Relaxed structures: Mn2Ga2Si

Biaxial strain was applied to Mn2Ga2Si in the (0001) plane. Positive strain is tensile. Indices refer to the conventional cell of the ordered crystal (P-3m1). The atoms and the rest of the lattice relaxed, so that the only stress is the imposed one.

Mn2Ga2Si (P-3m1), spin-polarized, relaxed in PBEsol (VASP):
{"group": "P-3m1", "cell": {"a": 3.998, "c": 4.981}, "sites": [["Ga", "2d", "1/3", "2/3", 0.6192], ["Mn", "2d", "1/3", "2/3", 0.1121], ["Si", "1a", 0, 0, 0]]}

Mn2Ga2Si (P-3m1), spin-polarized, relaxed in LDA (GPAW):
{"group": "P-3m1", "cell": {"a": 3.955, "c": 4.923}, "sites": [["Ga", "2d", "1/3", "2/3", 0.6193], ["Mn", "2d", "1/3", "2/3", 0.112], ["Si", "1a", 0, 0, 0]]}

Mn2Ga2Si (P-3m1), -1% biaxial strain in the (0001) plane, spin-polarized, relaxed in PBEsol (VASP):
{"group": "P-3m1", "cell": {"a": 3.957, "c": 4.998}, "sites": [["Ga", "2d", "1/3", "2/3", 0.6198], ["Mn", "2d", "1/3", "2/3", 0.1131], ["Si", "1a", 0, 0, 0]]}

Mn2Ga2Si (P-3m1), -1% biaxial strain in the (0001) plane, spin-polarized, relaxed in LDA (GPAW):
{"group": "P-3m1", "cell": {"a": 3.915, "c": 4.943}, "sites": [["Ga", "2d", "1/3", "2/3", 0.6201], ["Mn", "2d", "1/3", "2/3", 0.113], ["Si", "1a", 0, 0, 0]]}

Mn2Ga2Si (P-3m1), -1% biaxial strain in the (0001) plane, spin-polarized, relaxed in r2SCAN (GPAW) (doubtful):
{"group": "P-3m1", "cell": {"a": 4.024, "c": 5.102}, "sites": [["Ga", "2d", "1/3", "2/3", 0.6204], ["Mn", "2d", "1/3", "2/3", 0.1163], ["Si", "1a", 0, 0, 0]]}

Mn2Ga2Si (P-3m1), -2% biaxial strain in the (0001) plane, spin-polarized, relaxed in PBEsol (VASP):
{"group": "P-3m1", "cell": {"a": 3.917, "c": 5.017}, "sites": [["Ga", "2d", "1/3", "2/3", 0.6204], ["Mn", "2d", "1/3", "2/3", 0.1141], ["Si", "1a", 0, 0, 0]]}

Mn2Ga2Si (P-3m1), -2% biaxial strain in the (0001) plane, spin-polarized, relaxed in LDA (GPAW):
{"group": "P-3m1", "cell": {"a": 3.876, "c": 4.964}, "sites": [["Ga", "2d", "1/3", "2/3", 0.6207], ["Mn", "2d", "1/3", "2/3", 0.1141], ["Si", "1a", 0, 0, 0]]}

Mn2Ga2Si (P-3m1), -2% biaxial strain in the (0001) plane, spin-polarized, relaxed in r2SCAN (GPAW) (doubtful):
{"group": "P-3m1", "cell": {"a": 3.983, "c": 5.13}, "sites": [["Ga", "2d", "1/3", "2/3", 0.6205], ["Mn", "2d", "1/3", "2/3", 0.1173], ["Si", "1a", 0, 0, 0]]}

Mn2Ga2Si (P-3m1), -3% biaxial strain in the (0001) plane, spin-polarized, relaxed in PBEsol (VASP):
{"group": "P-3m1", "cell": {"a": 3.877, "c": 5.041}, "sites": [["Ga", "2d", "1/3", "2/3", 0.6211], ["Mn", "2d", "1/3", "2/3", 0.1153], ["Si", "1a", 0, 0, 0]]}

Mn2Ga2Si (P-3m1), -3% biaxial strain in the (0001) plane, spin-polarized, relaxed in LDA (GPAW):
{"group": "P-3m1", "cell": {"a": 3.836, "c": 4.99}, "sites": [["Ga", "2d", "1/3", "2/3", 0.6214], ["Mn", "2d", "1/3", "2/3", 0.1154], ["Si", "1a", 0, 0, 0]]}

Mn2Ga2Si (P-3m1), -3% biaxial strain in the (0001) plane, spin-polarized, relaxed in r2SCAN (GPAW) (doubtful):
{"group": "P-3m1", "cell": {"a": 3.942, "c": 5.16}, "sites": [["Ga", "2d", "1/3", "2/3", 0.6207], ["Mn", "2d", "1/3", "2/3", 0.1182], ["Si", "1a", 0, 0, 0]]}

Mn2Ga2Si (P-3m1), -3% biaxial strain in the (0001) plane, other dimensions held, spin-polarized, relaxed in PBEsol (VASP):
{"group": "P-3m1", "cell": {"a": 3.877, "c": 4.982}, "sites": [["Ga", "2d", "1/3", "2/3", 0.6208], ["Mn", "2d", "1/3", "2/3", 0.1155], ["Si", "1a", 0, 0, 0]]}

Mn2Ga2Si (P-3m1), -3% biaxial strain in the (0001) plane, other dimensions held, spin-polarized, relaxed in LDA (GPAW):
{"group": "P-3m1", "cell": {"a": 3.836, "c": 4.925}, "sites": [["Ga", "2d", "1/3", "2/3", 0.621], ["Mn", "2d", "1/3", "2/3", 0.1155], ["Si", "1a", 0, 0, 0]]}

Mn2Ga2Si (P-3m1), -3% biaxial strain in the (0001) plane, other dimensions held, spin-polarized, relaxed in r2SCAN (GPAW) (doubtful):
{"group": "P-3m1", "cell": {"a": 3.942, "c": 5.083}, "sites": [["Ga", "2d", "1/3", "2/3", 0.6206], ["Mn", "2d", "1/3", "2/3", 0.1178], ["Si", "1a", 0, 0, 0]]}
